Relaxed structures: GaSb/In0.375Ga0.625As0.8125Sb0.1875 on GaSb(001)

Each layer is strained to the substrate's lattice, and an alloy is one quasirandom cell.

A superlattice of the two layers (As20Ga39In9Sb28), relaxed in r2SCAN:
96
Lattice="8.6394 0 0 0 8.6394 0 0 0 35.3968" pbc="T T T"
Ga 8.636 0.035 0.709
Ga -0.001 4.286 0.705
Ga 4.323 0.145 0.775
Ga 4.321 4.159 0.808
Sb 2.145 0.042 2.271
Sb 6.495 0.042 2.278
Sb 2.137 4.275 2.282
Sb 6.503 4.275 2.284
Ga 2.127 2.155 3.846
Ga 6.512 2.156 3.848
Ga 2.161 6.48 3.76
Ga 6.477 6.479 3.764
Sb 4.319 2.16 5.334
Sb 0 6.478 5.307
Sb 4.319 6.479 5.308
Sb 0 2.157 5.392
Ga 0 4.336 6.875
Ga 4.319 4.324 6.857
Ga 0 8.619 6.872
Ga 4.319 8.635 6.854
Sb 2.163 4.324 8.397
Sb 6.476 4.324 8.397
Sb 2.161 8.633 8.391
Sb 6.478 8.633 8.391
Ga 2.156 2.156 9.923
Ga 6.482 2.155 9.924
Ga 2.159 6.482 9.922
Ga 6.48 6.482 9.923
Sb 4.319 6.49 11.438
Sb 0 2.16 11.47
Sb 4.319 2.15 11.454
Sb 0.001 6.481 11.451
Ga 4.319 4.332 12.948
Ga 0 4.332 12.996
Ga 0.001 8.63 12.997
Ga 4.318 8.628 12.992
Sb 2.185 4.344 14.498
Sb 6.454 4.345 14.495
Sb 2.163 8.62 14.53
Sb 6.476 8.619 14.522
Ga 2.19 2.176 15.998
Ga 6.45 2.173 15.989
Ga 2.18 6.467 16.092
Ga 6.46 6.47 16.085
Sb 8.635 2.229 17.44
Sb 4.325 2.153 17.554
Sb 8.636 6.41 17.593
Sb 4.324 6.497 17.665
Ga 8.63 4.244 19.098
Ga 4.329 4.276 19.119
In 0.002 0.075 19.177
Ga 4.32 0.057 19.174
As 2.151 4.208 20.405
As 6.489 4.215 20.453
As 2.266 0.132 20.581
As 6.377 0.127 20.582
Ga 2.196 2.238 21.931
In 2.12 6.43 21.855
In 6.528 6.456 21.904
Ga 6.444 2.211 21.953
As 0.017 2.191 23.203
As 4.302 2.302 23.365
As 0.025 6.469 23.409
Sb 4.303 6.374 23.538
In 0.092 0.076 24.788
In 4.216 0.15 24.913
In 0.011 4.258 24.866
Ga 4.311 4.201 24.985
As 2.234 4.268 26.363
As 6.408 4.262 26.354
As 2.115 0.034 26.482
Sb 6.514 0.021 26.462
Ga 2.107 6.427 27.71
Ga 2.169 2.196 27.775
Ga 6.465 2.276 27.834
Ga 6.541 6.329 27.764
As 0.011 2.289 29.042
As 0.016 6.337 29.106
As 4.306 2.186 29.156
Sb 4.312 6.465 29.225
In 8.636 0.05 30.446
Ga 0.026 4.25 30.511
Ga 4.32 0.144 30.59
Ga 4.297 4.19 30.615
As 2.216 0.131 31.925
As 6.422 0.129 31.925
As 2.129 4.195 31.904
As 6.511 4.194 31.86
Ga 6.501 2.18 33.341
In 2.096 6.475 33.269
In 6.543 6.462 33.255
Ga 2.141 2.171 33.359
As 4.324 2.17 34.699
As 8.637 2.156 34.715
As 8.635 6.485 34.842
Sb 4.323 6.463 34.895
